Relaxed surfaces of V3O7 (C2/c)

Miller indices refer to the conventional cell with roughly a = 22.5 Å, b = 3.7 Å, c = 18.7 Å, beta = 95.2°. A slab's termination, or an adsorbate's site, needn't be the most stable one. Unless it was free, the lattice is the bulk crystal's, which may come from another functional.

A (100) slab (84 O and 36 V atoms, net moment 12 μB), relaxed in r2SCAN+U:
120
Lattice="7.3088 0 0 0 18.2939 0 0 0 23.9475" pbc="T T F"
O 0.909 7.57 6.034
O 4.562 7.565 6.037
O 2.741 16.716 6.035
O 6.396 16.713 6.036
O 0.927 0.358 6.168
O 4.584 0.358 6.167
O 2.725 9.506 6.166
O 6.375 9.506 6.167
O 2.72 5.66 6.305
O 6.381 5.66 6.304
O 0.929 14.807 6.306
O 4.58 14.808 6.308
V 2.957 7.63 6.453
V 6.613 7.631 6.452
V 0.692 16.777 6.453
V 4.346 16.778 6.453
O 2.736 2.315 6.793
O 6.391 2.316 6.792
O 0.914 11.462 6.793
O 4.569 11.463 6.793
O 0.903 3.776 6.931
O 4.557 3.777 6.919
O 2.748 12.922 6.925
O 6.403 12.925 6.927
V 0.914 1.785 7.103
V 4.569 1.786 7.099
V 2.737 10.932 7.101
V 6.391 10.933 7.101
V 2.724 4.241 7.181
V 6.377 4.241 7.18
V 0.929 13.387 7.181
V 4.583 13.387 7.181
O 2.803 7.71 8.316
O 6.463 7.712 8.315
O 0.846 16.857 8.317
O 4.498 16.861 8.317
O 0.911 1.338 8.628
O 4.566 1.345 8.625
O 2.74 10.485 8.626
O 6.393 10.488 8.626
O 2.733 4.612 8.784
O 6.375 4.611 8.784
O 0.927 13.757 8.785
O 4.577 13.755 8.785
V 2.743 8.106 9.971
V 6.398 8.106 9.97
V 0.906 17.252 9.972
V 4.561 17.252 9.972
O 0.917 8.666 10.132
O 4.571 8.666 10.129
O 2.733 17.812 10.132
O 6.388 17.812 10.131
O 2.758 2.506 10.738
O 6.414 2.506 10.737
O 0.93 4.572 10.717
V 2.95 4.574 10.723
O 4.584 4.571 10.729
V 6.605 4.574 10.721
O 2.758 6.639 10.711
O 6.411 6.639 10.708
O 0.893 11.652 10.737
O 4.546 11.651 10.738
V 0.701 13.718 10.722
O 2.721 13.718 10.726
V 4.355 13.718 10.723
O 6.375 13.717 10.721
O 0.892 15.785 10.71
O 4.548 15.784 10.709
O 0.918 0.478 11.316
O 4.573 0.478 11.313
O 2.732 9.624 11.316
O 6.386 9.624 11.315
V 2.746 1.038 11.475
V 6.401 1.038 11.474
V 0.906 10.185 11.475
V 4.56 10.184 11.475
O 2.717 4.539 12.66
O 6.385 4.54 12.66
O 0.924 13.681 12.66
O 4.583 13.681 12.66
O 0.909 7.804 12.821
O 4.565 7.811 12.819
O 2.742 16.954 12.82
O 6.394 16.956 12.82
O 2.81 1.432 13.131
O 6.46 1.434 13.13
O 0.843 10.578 13.131
O 4.498 10.581 13.131
V 2.719 4.905 14.264
V 6.375 4.905 14.264
V 0.912 7.36 14.346
V 4.566 7.361 14.342
V 0.929 14.051 14.263
V 4.585 14.051 14.264
V 2.738 16.507 14.344
V 6.392 16.508 14.344
O 0.9 5.368 14.526
O 4.555 5.369 14.513
O 2.75 14.514 14.518
O 6.404 14.517 14.519
O 2.735 6.83 14.653
O 6.388 6.831 14.653
O 0.916 15.976 14.65
O 4.57 15.977 14.653
V 2.958 1.514 14.993
V 6.612 1.515 14.992
V 0.692 10.661 14.993
V 4.347 10.661 14.993
O 2.726 3.485 15.138
O 6.372 3.484 15.136
O 0.925 12.632 15.139
O 4.585 12.632 15.139
O 0.928 8.786 15.28
O 4.58 8.786 15.28
O 2.721 17.933 15.28
O 6.38 17.932 15.28
O 0.908 1.58 15.411
O 4.563 1.574 15.414
O 2.742 10.726 15.411
O 6.396 10.723 15.413

A (100) slab with H added as an adsorbate (1 H, 84 O and 36 V atoms, net moment 13 μB), relaxed in r2SCAN+U with the first 44 atoms held:
121
Lattice="7.3088 0 0 0 18.2939 0 0 0 23.9475" pbc="T T F"
O 0.909 7.57 6.034
O 4.562 7.565 6.037
O 2.741 16.716 6.035
O 6.396 16.713 6.036
O 0.927 0.358 6.168
O 4.584 0.358 6.167
O 2.725 9.506 6.166
O 6.375 9.506 6.167
O 2.72 5.66 6.305
O 6.381 5.66 6.304
O 0.929 14.807 6.306
O 4.58 14.808 6.308
V 2.957 7.63 6.453
V 6.613 7.631 6.452
V 0.692 16.777 6.453
V 4.346 16.778 6.453
O 2.736 2.315 6.793
O 6.391 2.316 6.792
O 0.914 11.462 6.793
O 4.569 11.463 6.793
O 0.903 3.776 6.931
O 4.557 3.777 6.919
O 2.748 12.922 6.925
O 6.403 12.925 6.927
V 0.914 1.785 7.103
V 4.569 1.786 7.099
V 2.737 10.932 7.101
V 6.391 10.933 7.101
V 2.724 4.241 7.181
V 6.377 4.241 7.18
V 0.929 13.387 7.181
V 4.583 13.387 7.181
O 2.803 7.71 8.316
O 6.463 7.712 8.315
O 0.846 16.857 8.317
O 4.498 16.861 8.317
O 0.911 1.338 8.628
O 4.566 1.345 8.625
O 2.74 10.485 8.626
O 6.393 10.488 8.626
O 2.733 4.612 8.784
O 6.375 4.611 8.784
O 0.927 13.757 8.785
O 4.577 13.755 8.785
V 2.744 8.11 9.971
V 6.401 8.109 9.971
V 0.916 17.288 9.953
V 4.566 17.266 9.97
O 0.917 8.673 10.131
O 4.571 8.67 10.131
O 2.734 17.839 10.112
O 6.389 17.832 10.124
O 2.763 2.506 10.74
O 0.927 4.565 10.716
V 2.949 4.575 10.726
O 4.583 4.576 10.728
V 6.602 4.571 10.728
O 2.754 6.643 10.71
O 6.416 6.641 10.708
O 0.892 11.674 10.75
O 4.545 11.666 10.738
V 0.699 13.737 10.727
V 4.361 13.731 10.731
O 6.379 13.741 10.666
O 0.897 15.824 10.719
O 4.544 15.801 10.709
O 6.403 2.499 10.778
O 2.725 13.74 10.787
O 0.916 0.485 11.325
O 4.57 0.47 11.336
O 2.731 9.635 11.311
O 6.387 9.636 11.311
V 2.745 1.043 11.488
V 6.389 1.03 11.514
V 0.903 10.198 11.475
V 4.557 10.195 11.471
H 0.14 16.743 12.492
O 2.719 4.542 12.661
O 6.383 4.544 12.665
O 0.801 13.737 12.681
O 4.703 13.706 12.652
O 0.908 7.81 12.823
O 4.564 7.808 12.819
O 6.548 16.933 12.795
O 2.655 17.003 12.773
O 2.809 1.46 13.136
O 0.844 10.583 13.131
O 4.494 10.583 13.126
O 6.45 1.418 13.173
V 2.719 4.913 14.267
V 6.374 4.91 14.27
V 0.911 7.367 14.348
V 4.567 7.367 14.345
V 0.923 14.067 14.292
V 4.595 14.071 14.255
V 2.734 16.525 14.296
O 2.755 14.49 14.418
O 0.899 5.378 14.524
O 4.555 5.373 14.52
O 4.521 16.005 14.558
V 6.403 16.514 14.553
O 2.734 6.838 14.657
O 6.388 6.834 14.656
O 6.394 14.55 14.702
O 0.971 15.971 14.685
V 2.957 1.523 15.001
V 6.605 1.52 15.039
V 0.691 10.669 14.997
V 4.344 10.674 14.99
O 2.714 3.498 15.145
O 6.382 3.491 15.148
O 0.948 12.633 15.146
O 4.56 12.638 15.116
O 2.728 17.95 15.247
O 0.919 8.794 15.283
O 4.587 8.795 15.274
O 0.908 1.587 15.423
O 4.558 1.604 15.431
O 2.741 10.719 15.416
O 6.394 10.742 15.408
O 6.365 17.949 15.458

A (100) slab with H added as an adsorbate (1 H, 84 O and 36 V atoms, net moment 13 μB), relaxed in r2SCAN+U with the first 44 atoms held:
121
Lattice="7.3088 0 0 0 18.2939 0 0 0 23.9475" pbc="T T F"
O 0.909 7.57 6.034
O 4.562 7.565 6.037
O 2.741 16.716 6.035
O 6.396 16.713 6.036
O 0.927 0.358 6.168
O 4.584 0.358 6.167
O 2.725 9.506 6.166
O 6.375 9.506 6.167
O 2.72 5.66 6.305
O 6.381 5.66 6.304
O 0.929 14.807 6.306
O 4.58 14.808 6.308
V 2.957 7.63 6.453
V 6.613 7.631 6.452
V 0.692 16.777 6.453
V 4.346 16.778 6.453
O 2.736 2.315 6.793
O 6.391 2.316 6.792
O 0.914 11.462 6.793
O 4.569 11.463 6.793
O 0.903 3.776 6.931
O 4.557 3.777 6.919
O 2.748 12.922 6.925
O 6.403 12.925 6.927
V 0.914 1.785 7.103
V 4.569 1.786 7.099
V 2.737 10.932 7.101
V 6.391 10.933 7.101
V 2.724 4.241 7.181
V 6.377 4.241 7.18
V 0.929 13.387 7.181
V 4.583 13.387 7.181
O 2.803 7.71 8.316
O 6.463 7.712 8.315
O 0.846 16.857 8.317
O 4.498 16.861 8.317
O 0.911 1.338 8.628
O 4.566 1.345 8.625
O 2.74 10.485 8.626
O 6.393 10.488 8.626
O 2.733 4.612 8.784
O 6.375 4.611 8.784
O 0.927 13.757 8.785
O 4.577 13.755 8.785
V 2.749 8.127 9.966
V 6.405 8.115 9.97
V 0.881 17.244 9.976
V 4.568 17.246 9.976
O 0.925 8.689 10.129
O 4.577 8.687 10.127
O 2.718 17.819 10.094
O 6.373 17.764 10.104
O 6.409 2.527 10.731
O 2.754 2.595 10.721
V 6.609 4.536 10.731
O 0.933 4.617 10.724
V 2.956 4.602 10.716
O 4.589 4.634 10.74
O 2.758 6.67 10.716
O 6.42 6.661 10.714
O 0.898 11.663 10.736
O 4.562 11.661 10.738
V 0.706 13.732 10.712
V 4.365 13.731 10.72
O 6.382 13.722 10.707
O 0.908 15.77 10.724
O 4.529 15.773 10.722
O 2.731 13.705 10.785
O 0.857 0.431 11.311
O 4.593 0.438 11.31
V 2.728 1.06 11.309
O 2.741 9.642 11.318
O 6.396 9.636 11.322
V 6.384 1.039 11.473
V 0.916 10.195 11.47
V 4.574 10.192 11.47
O 6.416 4.511 12.676
O 2.739 4.568 12.677
O 0.866 13.68 12.683
O 4.67 13.704 12.678
O 0.933 7.807 12.823
O 4.594 7.815 12.817
O 2.817 16.9 12.911
O 6.42 16.915 12.905
O 6.399 1.412 13.112
O 0.864 10.585 13.132
O 4.512 10.583 13.133
O 2.721 1.435 13.208
V 2.76 4.924 14.276
V 6.414 4.912 14.274
V 0.938 7.357 14.345
V 4.602 7.358 14.336
V 0.925 14.027 14.282
V 4.638 14.03 14.283
O 2.785 14.491 14.443
V 2.809 16.398 14.399
V 6.446 16.493 14.433
O 0.939 5.38 14.549
O 4.583 5.391 14.517
O 2.766 6.845 14.643
O 6.42 6.844 14.649
O 6.426 14.509 14.619
O 0.988 15.947 14.735
V 2.725 1.607 14.847
O 4.566 15.998 14.778
V 6.379 1.539 15.003
V 0.717 10.628 14.991
V 4.367 10.619 14.989
O 4.586 12.611 15.126
O 2.784 3.483 15.156
O 6.38 3.535 15.184
O 0.977 12.618 15.15
O 4.629 1.511 15.291
O 0.852 1.592 15.35
O 0.952 8.781 15.297
O 4.615 8.777 15.299
O 2.763 10.709 15.412
O 6.419 10.73 15.401
O 6.487 17.874 15.379
O 2.537 17.946 15.459
H 1.612 17.964 15.764

A (100) slab with H added as an adsorbate (1 H, 84 O and 36 V atoms, net moment 13 μB), relaxed in r2SCAN+U with the first 44 atoms held:
121
Lattice="7.3088 0 0 0 18.2939 0 0 0 23.9475" pbc="T T F"
O 0.909 7.57 6.034
O 4.562 7.565 6.037
O 2.741 16.716 6.035
O 6.396 16.713 6.036
O 0.927 0.358 6.168
O 4.584 0.358 6.167
O 2.725 9.506 6.166
O 6.375 9.506 6.167
O 2.72 5.66 6.305
O 6.381 5.66 6.304
O 0.929 14.807 6.306
O 4.58 14.808 6.308
V 2.957 7.63 6.453
V 6.613 7.631 6.452
V 0.692 16.777 6.453
V 4.346 16.778 6.453
O 2.736 2.315 6.793
O 6.391 2.316 6.792
O 0.914 11.462 6.793
O 4.569 11.463 6.793
O 0.903 3.776 6.931
O 4.557 3.777 6.919
O 2.748 12.922 6.925
O 6.403 12.925 6.927
V 0.914 1.785 7.103
V 4.569 1.786 7.099
V 2.737 10.932 7.101
V 6.391 10.933 7.101
V 2.724 4.241 7.181
V 6.377 4.241 7.18
V 0.929 13.387 7.181
V 4.583 13.387 7.181
O 2.803 7.71 8.316
O 6.463 7.712 8.315
O 0.846 16.857 8.317
O 4.498 16.861 8.317
O 0.911 1.338 8.628
O 4.566 1.345 8.625
O 2.74 10.485 8.626
O 6.393 10.488 8.626
O 2.733 4.612 8.784
O 6.375 4.611 8.784
O 0.927 13.757 8.785
O 4.577 13.755 8.785
V 2.747 8.104 9.972
V 6.4 8.108 9.97
V 0.908 17.256 9.973
V 4.556 17.257 9.972
O 0.919 8.664 10.131
O 4.573 8.666 10.127
O 2.733 17.824 10.123
O 6.386 17.82 10.138
O 6.418 2.506 10.744
O 0.931 4.569 10.712
V 2.948 4.567 10.72
O 4.582 4.558 10.734
V 6.605 4.577 10.718
O 2.763 6.633 10.708
O 6.411 6.637 10.707
O 4.543 11.649 10.733
O 0.898 11.65 10.732
V 0.7 13.722 10.718
V 4.362 13.722 10.727
O 6.378 13.716 10.672
O 0.893 15.789 10.709
O 4.55 15.79 10.707
O 2.752 2.483 10.772
O 2.726 13.725 10.758
O 0.914 0.475 11.329
O 4.575 0.483 11.331
O 2.733 9.623 11.316
O 6.388 9.629 11.314
V 2.746 1.017 11.518
V 6.401 1.039 11.481
V 0.906 10.188 11.476
V 4.558 10.187 11.478
O 4.677 13.686 12.643
O 2.708 4.556 12.661
O 6.394 4.554 12.658
O 0.86 13.679 12.651
O 0.898 7.838 12.815
O 4.575 7.856 12.807
O 2.77 17.051 12.754
O 6.405 16.933 12.865
O 6.458 1.441 13.144
O 0.848 10.599 13.13
O 4.497 10.603 13.131
O 2.79 1.461 13.174
V 4.618 14.07 14.247
V 2.756 16.453 14.238
V 6.371 4.933 14.258
V 2.719 4.956 14.254
V 0.905 7.394 14.341
V 4.573 7.401 14.33
V 0.934 14.066 14.251
O 2.774 14.506 14.355
V 6.406 16.502 14.394
O 0.901 5.394 14.53
O 4.552 5.413 14.486
O 6.422 14.506 14.543
O 2.734 6.868 14.631
O 6.388 6.859 14.648
O 0.91 15.967 14.719
O 4.618 15.984 14.719
V 6.591 1.538 14.997
V 2.936 1.615 15.022
V 0.701 10.699 14.991
V 4.351 10.698 14.992
O 6.326 3.52 15.137
O 0.971 12.656 15.147
O 4.572 12.658 15.139
O 2.76 3.542 15.161
O 0.923 8.814 15.275
O 4.592 8.814 15.275
O 6.454 17.97 15.313
O 4.546 1.547 15.418
O 0.887 1.689 15.446
O 2.749 10.737 15.421
O 6.405 10.763 15.412
O 2.557 17.997 15.441
H 1.643 17.965 15.763

A (100) slab with H added as an adsorbate (1 H, 84 O and 36 V atoms, net moment 13 μB), relaxed in r2SCAN+U with the first 44 atoms held:
121
Lattice="7.3088 0 0 0 18.2939 0 0 0 23.9475" pbc="T T F"
O 0.909 7.57 6.034
O 4.562 7.565 6.037
O 2.741 16.716 6.035
O 6.396 16.713 6.036
O 0.927 0.358 6.168
O 4.584 0.358 6.167
O 2.725 9.506 6.166
O 6.375 9.506 6.167
O 2.72 5.66 6.305
O 6.381 5.66 6.304
O 0.929 14.807 6.306
O 4.58 14.808 6.308
V 2.957 7.63 6.453
V 6.613 7.631 6.452
V 0.692 16.777 6.453
V 4.346 16.778 6.453
O 2.736 2.315 6.793
O 6.391 2.316 6.792
O 0.914 11.462 6.793
O 4.569 11.463 6.793
O 0.903 3.776 6.931
O 4.557 3.777 6.919
O 2.748 12.922 6.925
O 6.403 12.925 6.927
V 0.914 1.785 7.103
V 4.569 1.786 7.099
V 2.737 10.932 7.101
V 6.391 10.933 7.101
V 2.724 4.241 7.181
V 6.377 4.241 7.18
V 0.929 13.387 7.181
V 4.583 13.387 7.181
O 2.803 7.71 8.316
O 6.463 7.712 8.315
O 0.846 16.857 8.317
O 4.498 16.861 8.317
O 0.911 1.338 8.628
O 4.566 1.345 8.625
O 2.74 10.485 8.626
O 6.393 10.488 8.626
O 2.733 4.612 8.784
O 6.375 4.611 8.784
O 0.927 13.757 8.785
O 4.577 13.755 8.785
V 2.749 8.116 9.969
V 6.404 8.115 9.969
V 0.895 17.244 9.976
V 4.552 17.246 9.975
O 0.923 8.682 10.13
O 4.577 8.683 10.127
O 2.719 17.785 10.143
O 6.373 17.788 10.132
O 2.749 2.55 10.736
O 6.409 2.534 10.716
O 0.935 4.608 10.719
V 2.953 4.57 10.724
O 4.588 4.608 10.74
V 6.609 4.561 10.72
O 2.763 6.658 10.716
O 6.416 6.657 10.712
O 0.903 11.655 10.733
O 4.553 11.655 10.738
V 0.705 13.722 10.713
V 4.366 13.724 10.72
O 6.382 13.709 10.707
O 0.89 15.771 10.72
O 4.547 15.771 10.713
O 2.731 13.714 10.774
O 0.895 0.467 11.292
O 4.556 0.474 11.291
O 2.74 9.633 11.321
O 6.394 9.636 11.32
V 2.729 1.06 11.45
V 6.385 1.054 11.45
V 0.915 10.189 11.474
V 4.569 10.188 11.474
O 2.732 4.519 12.674
O 6.416 4.516 12.663
O 0.881 13.66 12.675
O 4.663 13.687 12.675
O 0.924 7.833 12.811
O 4.599 7.847 12.804
O 2.836 16.846 12.877
O 6.404 16.904 12.885
O 2.731 1.361 13.098
O 6.399 1.409 13.089
O 0.858 10.59 13.134
O 4.508 10.59 13.135
V 2.756 4.947 14.259
V 6.41 4.922 14.257
V 0.934 7.371 14.33
V 4.603 7.374 14.32
V 0.929 14.015 14.274
V 4.643 14.019 14.28
V 2.814 16.377 14.376
V 6.446 16.484 14.414
O 0.932 5.394 14.516
O 4.584 5.41 14.475
O 2.789 14.471 14.454
O 2.765 6.86 14.62
O 6.418 6.855 14.636
O 6.431 14.492 14.598
O 0.983 15.924 14.707
O 4.579 15.977 14.769
V 6.404 1.548 14.989
V 2.76 1.659 14.996
V 0.716 10.637 14.994
V 4.366 10.626 14.993
O 4.597 12.607 15.137
O 6.371 3.539 15.167
O 2.794 3.566 15.21
O 0.974 12.613 15.16
O 4.645 1.468 15.294
O 0.85 1.585 15.344
O 0.955 8.782 15.294
O 4.614 8.779 15.297
O 2.763 10.709 15.419
O 6.418 10.723 15.409
O 2.536 17.887 15.432
O 6.505 17.87 15.351
H 1.629 17.89 15.782

A (100) slab with H added as an adsorbate (1 H, 84 O and 36 V atoms, net moment 13 μB), relaxed in r2SCAN+U with the first 44 atoms held:
121
Lattice="7.3088 0 0 0 18.2939 0 0 0 23.9475" pbc="T T F"
O 0.909 7.57 6.034
O 4.562 7.565 6.037
O 2.741 16.716 6.035
O 6.396 16.713 6.036
O 0.927 0.358 6.168
O 4.584 0.358 6.167
O 2.725 9.506 6.166
O 6.375 9.506 6.167
O 2.72 5.66 6.305
O 6.381 5.66 6.304
O 0.929 14.807 6.306
O 4.58 14.808 6.308
V 2.957 7.63 6.453
V 6.613 7.631 6.452
V 0.692 16.777 6.453
V 4.346 16.778 6.453
O 2.736 2.315 6.793
O 6.391 2.316 6.792
O 0.914 11.462 6.793
O 4.569 11.463 6.793
O 0.903 3.776 6.931
O 4.557 3.777 6.919
O 2.748 12.922 6.925
O 6.403 12.925 6.927
V 0.914 1.785 7.103
V 4.569 1.786 7.099
V 2.737 10.932 7.101
V 6.391 10.933 7.101
V 2.724 4.241 7.181
V 6.377 4.241 7.18
V 0.929 13.387 7.181
V 4.583 13.387 7.181
O 2.803 7.71 8.316
O 6.463 7.712 8.315
O 0.846 16.857 8.317
O 4.498 16.861 8.317
O 0.911 1.338 8.628
O 4.566 1.345 8.625
O 2.74 10.485 8.626
O 6.393 10.488 8.626
O 2.733 4.612 8.784
O 6.375 4.611 8.784
O 0.927 13.757 8.785
O 4.577 13.755 8.785
V 2.747 8.109 9.97
V 6.402 8.111 9.968
V 0.904 17.254 9.971
V 4.556 17.253 9.973
O 0.92 8.672 10.126
O 4.573 8.671 10.125
O 2.732 17.815 10.138
O 6.385 17.817 10.131
O 0.932 4.568 10.707
V 2.958 4.582 10.724
O 4.592 4.574 10.715
V 6.608 4.586 10.733
O 2.763 6.643 10.712
O 6.418 6.644 10.704
O 0.897 11.654 10.733
O 4.541 11.652 10.732
V 0.699 13.715 10.72
O 2.72 13.724 10.729
V 4.354 13.713 10.721
O 6.374 13.718 10.72
O 0.889 15.787 10.709
O 4.546 15.785 10.709
O 2.766 2.503 10.757
O 6.409 2.509 10.756
O 0.916 0.478 11.319
O 4.57 0.475 11.327
O 2.734 9.622 11.32
O 6.389 9.635 11.308
V 2.744 1.038 11.49
V 6.399 1.036 11.474
V 0.906 10.186 11.474
V 4.561 10.185 11.474
O 2.729 4.543 12.636
O 6.395 4.591 12.672
O 0.917 13.671 12.66
O 4.586 13.662 12.658
O 0.867 7.818 12.803
O 4.634 7.816 12.803
O 2.732 16.936 12.822
O 6.397 16.935 12.816
O 6.461 1.414 13.137
O 0.845 10.587 13.129
O 4.499 10.586 13.128
O 2.789 1.43 13.154
V 2.736 4.999 14.22
V 6.388 4.916 14.291
V 0.905 7.373 14.329
V 4.603 7.369 14.329
V 0.923 14.04 14.263
V 4.586 14.035 14.26
V 2.736 16.477 14.34
V 6.387 16.491 14.34
O 2.755 6.872 14.545
O 2.745 14.5 14.508
O 6.402 14.503 14.521
O 0.879 5.398 14.608
O 4.608 5.363 14.605
O 4.563 15.953 14.642
O 6.401 6.864 14.659
O 0.915 15.969 14.658
V 2.952 1.456 15.021
V 6.589 1.496 14.991
V 0.695 10.656 14.991
V 4.347 10.657 14.991
O 6.45 3.455 15.127
O 0.926 12.627 15.144
O 4.583 12.626 15.149
O 2.54 3.428 15.331
O 0.947 8.79 15.278
O 4.582 8.79 15.272
O 2.749 17.901 15.298
O 6.327 17.908 15.277
O 4.561 1.616 15.396
O 2.743 10.729 15.411
O 6.399 10.719 15.409
O 0.879 1.487 15.467
H 1.614 3.418 15.616

A (100) slab with H added as an adsorbate (1 H, 84 O and 36 V atoms, net moment 13 μB), relaxed in r2SCAN+U with the first 44 atoms held:
121
Lattice="7.3088 0 0 0 18.2939 0 0 0 23.9475" pbc="T T F"
O 0.909 7.57 6.034
O 4.562 7.565 6.037
O 2.741 16.716 6.035
O 6.396 16.713 6.036
O 0.927 0.358 6.168
O 4.584 0.358 6.167
O 2.725 9.506 6.166
O 6.375 9.506 6.167
O 2.72 5.66 6.305
O 6.381 5.66 6.304
O 0.929 14.807 6.306
O 4.58 14.808 6.308
V 2.957 7.63 6.453
V 6.613 7.631 6.452
V 0.692 16.777 6.453
V 4.346 16.778 6.453
O 2.736 2.315 6.793
O 6.391 2.316 6.792
O 0.914 11.462 6.793
O 4.569 11.463 6.793
O 0.903 3.776 6.931
O 4.557 3.777 6.919
O 2.748 12.922 6.925
O 6.403 12.925 6.927
V 0.914 1.785 7.103
V 4.569 1.786 7.099
V 2.737 10.932 7.101
V 6.391 10.933 7.101
V 2.724 4.241 7.181
V 6.377 4.241 7.18
V 0.929 13.387 7.181
V 4.583 13.387 7.181
O 2.803 7.71 8.316
O 6.463 7.712 8.315
O 0.846 16.857 8.317
O 4.498 16.861 8.317
O 0.911 1.338 8.628
O 4.566 1.345 8.625
O 2.74 10.485 8.626
O 6.393 10.488 8.626
O 2.733 4.612 8.784
O 6.375 4.611 8.784
O 0.927 13.757 8.785
O 4.577 13.755 8.785
V 2.749 8.107 9.971
V 6.404 8.106 9.971
V 0.894 17.252 9.973
V 4.555 17.253 9.973
O 0.922 8.668 10.131
O 4.576 8.668 10.129
O 2.723 17.814 10.128
O 6.377 17.806 10.134
O 2.76 2.512 10.73
O 6.402 2.522 10.72
O 0.936 4.576 10.717
V 2.957 4.574 10.717
O 4.591 4.583 10.732
V 6.611 4.563 10.722
O 2.764 6.641 10.709
O 6.419 6.641 10.709
O 0.896 11.652 10.736
O 4.549 11.654 10.739
V 0.704 13.719 10.721
O 2.724 13.72 10.729
V 4.358 13.723 10.723
O 6.379 13.719 10.721
O 0.888 15.784 10.712
O 4.544 15.784 10.711
O 0.91 0.481 11.31
O 4.554 0.479 11.312
O 2.738 9.625 11.316
O 6.392 9.626 11.315
V 2.738 1.04 11.458
V 6.395 1.055 11.468
V 0.91 10.185 11.473
V 4.565 10.185 11.472
O 2.739 4.53 12.655
O 6.413 4.513 12.668
O 0.932 13.662 12.661
O 4.597 13.681 12.662
O 0.932 7.8 12.819
O 4.596 7.803 12.815
O 2.758 16.913 12.816
O 6.412 16.946 12.852
O 2.751 1.419 13.124
O 6.416 1.447 13.111
O 0.851 10.576 13.131
O 4.506 10.575 13.13
V 2.758 4.914 14.253
V 6.41 4.897 14.268
V 0.941 7.355 14.343
V 4.602 7.355 14.339
V 0.948 14.028 14.264
V 4.6 14.04 14.267
V 2.756 16.481 14.342
V 6.422 16.48 14.369
O 0.934 5.366 14.527
O 4.589 5.364 14.506
O 2.77 14.492 14.517
O 6.419 14.498 14.528
O 2.767 6.83 14.644
O 6.42 6.824 14.653
O 0.939 15.94 14.654
O 4.585 15.973 14.674
V 2.896 1.486 14.982
V 6.409 1.454 15.013
V 0.708 10.649 14.995
V 4.363 10.65 14.993
O 2.757 3.503 15.14
O 0.945 12.615 15.147
O 4.6 12.617 15.135
O 6.425 3.492 15.167
O 0.952 8.777 15.282
O 4.607 8.777 15.278
O 2.669 17.918 15.265
O 6.463 17.889 15.342
O 4.515 1.579 15.43
O 2.76 10.711 15.417
O 6.413 10.711 15.416
O 1.014 1.741 15.639
H 1.013 2.695 15.816

A (100) slab with H added as an adsorbate (1 H, 84 O and 36 V atoms, net moment 13 μB), relaxed in r2SCAN+U with the first 44 atoms held:
121
Lattice="7.3088 0 0 0 18.2939 0 0 0 23.9475" pbc="T T F"
O 0.909 7.57 6.034
O 4.562 7.565 6.037
O 2.741 16.716 6.035
O 6.396 16.713 6.036
O 0.927 0.358 6.168
O 4.584 0.358 6.167
O 2.725 9.506 6.166
O 6.375 9.506 6.167
O 2.72 5.66 6.305
O 6.381 5.66 6.304
O 0.929 14.807 6.306
O 4.58 14.808 6.308
V 2.957 7.63 6.453
V 6.613 7.631 6.452
V 0.692 16.777 6.453
V 4.346 16.778 6.453
O 2.736 2.315 6.793
O 6.391 2.316 6.792
O 0.914 11.462 6.793
O 4.569 11.463 6.793
O 0.903 3.776 6.931
O 4.557 3.777 6.919
O 2.748 12.922 6.925
O 6.403 12.925 6.927
V 0.914 1.785 7.103
V 4.569 1.786 7.099
V 2.737 10.932 7.101
V 6.391 10.933 7.101
V 2.724 4.241 7.181
V 6.377 4.241 7.18
V 0.929 13.387 7.181
V 4.583 13.387 7.181
O 2.803 7.71 8.316
O 6.463 7.712 8.315
O 0.846 16.857 8.317
O 4.498 16.861 8.317
O 0.911 1.338 8.628
O 4.566 1.345 8.625
O 2.74 10.485 8.626
O 6.393 10.488 8.626
O 2.733 4.612 8.784
O 6.375 4.611 8.784
O 0.927 13.757 8.785
O 4.577 13.755 8.785
V 2.751 8.12 9.969
V 6.407 8.114 9.97
V 0.878 17.253 9.972
V 4.561 17.256 9.972
O 0.925 8.681 10.131
O 4.579 8.679 10.131
O 2.711 17.833 10.094
O 6.367 17.796 10.09
O 6.399 2.524 10.733
O 2.751 2.572 10.746
O 0.933 4.602 10.737
V 2.954 4.587 10.723
O 4.587 4.615 10.74
V 6.608 4.558 10.72
O 2.759 6.658 10.714
O 6.421 6.652 10.709
O 0.898 11.663 10.738
O 4.561 11.664 10.743
V 0.711 13.735 10.722
O 2.731 13.716 10.727
V 4.364 13.738 10.724
O 6.385 13.727 10.73
O 0.897 15.786 10.717
O 4.532 15.787 10.715
O 0.839 0.447 11.32
O 4.598 0.452 11.319
V 2.72 1.04 11.344
O 2.743 9.639 11.317
O 6.397 9.633 11.321
V 6.377 1.038 11.462
V 0.914 10.196 11.473
V 4.57 10.196 11.474
O 2.76 4.557 12.7
O 6.402 4.551 12.672
O 0.963 13.707 12.663
O 4.606 13.729 12.667
O 0.949 7.809 12.825
O 4.591 7.814 12.825
O 6.423 16.932 12.823
O 2.788 17.019 12.876
O 6.372 1.447 13.132
O 0.863 10.591 13.132
O 4.516 10.591 13.133
O 2.686 1.48 13.241
V 2.77 4.923 14.297
V 6.415 4.929 14.269
V 0.98 14.073 14.265
V 4.625 14.085 14.272
V 0.951 7.375 14.351
V 4.606 7.379 14.351
V 6.451 16.514 14.352
V 2.786 16.552 14.393
O 4.595 5.386 14.548
O 6.45 14.533 14.526
O 2.8 14.555 14.527
O 0.941 5.375 14.552
O 2.773 6.838 14.663
O 6.43 6.85 14.651
O 0.966 15.988 14.668
O 4.62 16.023 14.703
V 2.747 1.547 14.88
V 6.254 1.503 14.968
V 0.728 10.685 14.992
V 4.381 10.685 14.992
O 0.98 12.651 15.138
O 4.617 12.655 15.128
O 2.774 3.492 15.202
O 6.413 3.511 15.152
O 0.965 8.804 15.276
O 4.617 8.805 15.28
O 2.718 17.999 15.315
O 6.53 17.956 15.271
O 4.624 1.556 15.381
O 2.779 10.741 15.42
O 6.433 10.746 15.417
O 0.885 1.754 15.582
H 0.872 2.703 15.785
